Relaxed crystal structures

CsZnCl3 (C2/m), relaxed in r2SCAN+rVV10:
{"group": "C2/m", "cell": {"a": 11.274, "b": 9.69, "c": 5.468, "beta": 90.74}, "sites": [["Cs", "4i", 0.1804, 0, 0.2713], ["Zn", "4g", 0, 0.3363, 0], ["Cl", "4i", 0.3929, 0, 0.7764], ["Cl", "8j", 0.117, 0.2119, 0.7641]]}

CsCdI3 (P63/mmc), relaxed in r2SCAN+rVV10:
{"group": "P6_3/mmc", "cell": {"a": 8.246, "c": 7.106}, "sites": [["Cs", "2c", "1/3", "2/3", 0.25], ["Cd", "2a", 0, 0, 0], ["I", "6h", 0.8315, 0.663, 0.25]]}

CsSrI3 (Cmcm), relaxed in r2SCAN+rVV10:
{"group": "Cmcm", "cell": {"a": 4.809, "b": 15.641, "c": 12.417}, "sites": [["Cs", "4c", 0, 0.2513, 0.25], ["Sr", "4a", 0, 0, 0], ["I", "4c", 0, 0.9423, 0.25], ["I", "8f", 0, 0.361, 0.5463]]}

Cs2LiAlCl6 (P-3m1), relaxed in r2SCAN+rVV10:
{"group": "P-3m1", "cell": {"a": 7.11, "c": 5.968}, "sites": [["Cs", "2d", "1/3", "2/3", 0.2395], ["Li", "1a", 0, 0, 0], ["Al", "1b", 0, 0, 0.5], ["Cl", "6i", 0.154, 0.846, 0.7284]]}

CsZnBr3 (C2/m), relaxed in r2SCAN+rVV10:
{"group": "C2/m", "cell": {"a": 11.812, "b": 10.13, "c": 5.75, "beta": 90.12}, "sites": [["Cs", "4i", 0.1777, 0, 0.7398], ["Zn", "4g", 0, 0.3381, 0], ["Br", "4i", 0.3911, 0, 0.2291], ["Br", "8j", 0.1193, 0.2113, 0.2426]]}

CsZnBr3 (Pnma), relaxed in r2SCAN+rVV10:
{"group": "Pnma", "cell": {"a": 6.439, "b": 7.802, "c": 13.237}, "sites": [["Cs", "4c", 0.2967, 0.25, 0.1165], ["Zn", "4c", 0.5809, 0.25, 0.6797], ["Br", "4c", 0.7039, 0.25, 0.8556], ["Br", "8d", 0.7044, 0.9847, 0.6155]]}
